Relaxed surfaces of GaFe22B6 (Fm-3m)

Miller indices refer to the conventional cell with roughly a = 10.7 Å. A slab's termination, or an adsorbate's site, needn't be the most stable one. Unless it was free, the lattice is the bulk crystal's, which may come from another functional.

A (111) slab with N added as an adsorbate (12 B, 44 Fe, 2 Ga and 1 N atoms, net moment 94.5 μB), relaxed in RPBE with the first 40 atoms held:
59
Lattice="7.5608 0 0 -3.7804 6.5478 0 0 0 25.6048" pbc="T T F"
Fe 0 0 5.931
B 1.695 0.978 6.651
B 5.866 0.978 6.651
Fe 0 4.365 6.694
B 3.78 4.591 6.651
Fe 3.78 0.721 7.006
Fe 2.515 2.913 7.006
Fe 5.046 2.913 7.006
Fe 0 2.057 7.285
Fe -1.999 5.519 7.285
Fe 1.999 5.519 7.285
Fe 1.799 1.039 8.753
Fe 5.762 1.039 8.753
Fe 3.78 4.47 8.753
Fe -1.293 3.619 9
Fe 1.293 3.619 9
Fe 0 5.859 9
B 0 1.923 9.384
B -2.115 5.586 9.384
B 2.115 5.586 9.384
Fe 3.78 2.183 9.568
Fe 0 0 10.229
Fe 2.487 0.057 11.111
Fe 5.074 0.057 11.111
Fe 1.293 2.125 11.111
Fe 6.268 2.125 11.111
Ga 0 4.365 11.111
Fe 2.586 4.365 11.111
Fe 4.974 4.365 11.111
Fe 3.78 2.183 11.993
Fe 0 0 12.655
B 3.78 0.26 12.838
B 2.115 3.144 12.838
B 5.446 3.144 12.838
Fe 0 2.872 13.223
Fe -1.293 5.112 13.223
Fe 1.293 5.112 13.223
Fe 1.98 1.143 13.463
Fe 5.581 1.143 13.463
Fe 3.78 4.261 13.463
Fe 3.779 0.102 14.941
Fe 1.978 3.222 14.941
Fe 5.597 3.231 14.914
Fe 0.005 1.462 15.202
Fe -2.511 5.821 15.202
Fe 2.512 5.816 15.215
B 5.444 1.241 15.531
B 3.797 4.095 15.531
B 2.12 1.224 15.561
Fe 0.061 4.401 16.087
Fe 3.782 2.184 16.512
Fe 5.038 0.004 17.202
Fe -1.253 2.177 17.201
Fe 1.259 2.232 17.221
Fe -2.522 4.374 17.201
Fe 2.522 4.361 17.202
Fe -1.218 6.522 17.221
Ga 0.014 0.008 17.727
N -0.852 3.873 17.658

A (111) slab (12 B, 44 Fe and 2 Ga atoms, net moment 96 μB), relaxed in RPBE with the first 40 atoms held:
58
Lattice="7.5608 0 0 -3.7804 6.5478 0 0 0 25.6048" pbc="T T F"
Fe 0 0 5.931
B 1.695 0.978 6.651
B 5.866 0.978 6.651
Fe 0 4.365 6.694
B 3.78 4.591 6.651
Fe 3.78 0.721 7.006
Fe 2.515 2.913 7.006
Fe 5.046 2.913 7.006
Fe 0 2.057 7.285
Fe -1.999 5.519 7.285
Fe 1.999 5.519 7.285
Fe 1.799 1.039 8.753
Fe 5.762 1.039 8.753
Fe 3.78 4.47 8.753
Fe -1.293 3.619 9
Fe 1.293 3.619 9
Fe 0 5.859 9
B 0 1.923 9.384
B -2.115 5.586 9.384
B 2.115 5.586 9.384
Fe 3.78 2.183 9.568
Fe 0 0 10.229
Fe 2.487 0.057 11.111
Fe 5.074 0.057 11.111
Fe 1.293 2.125 11.111
Fe 6.268 2.125 11.111
Ga 0 4.365 11.111
Fe 2.586 4.365 11.111
Fe 4.974 4.365 11.111
Fe 3.78 2.183 11.993
Fe 0 0 12.655
B 3.78 0.26 12.838
B 2.115 3.144 12.838
B 5.446 3.144 12.838
Fe 0 2.872 13.223
Fe -1.293 5.112 13.223
Fe 1.293 5.112 13.223
Fe 1.98 1.143 13.463
Fe 5.581 1.143 13.463
Fe 3.78 4.261 13.463
Fe 3.781 0.086 14.943
Fe 1.965 3.231 14.943
Fe 5.596 3.231 14.943
Fe 0 1.46 15.202
Fe -2.516 5.818 15.202
Fe 2.516 5.818 15.202
B 2.118 1.223 15.534
B 5.443 1.223 15.534
B 3.78 4.103 15.534
Fe 0 4.365 16.079
Fe 3.781 2.183 16.464
Fe -1.25 2.228 17.191
Fe 1.251 2.229 17.19
Fe -2.476 4.351 17.191
Fe 2.476 4.351 17.19
Fe -1.225 6.517 17.19
Fe 1.226 6.517 17.19
Ga 0 0 17.731
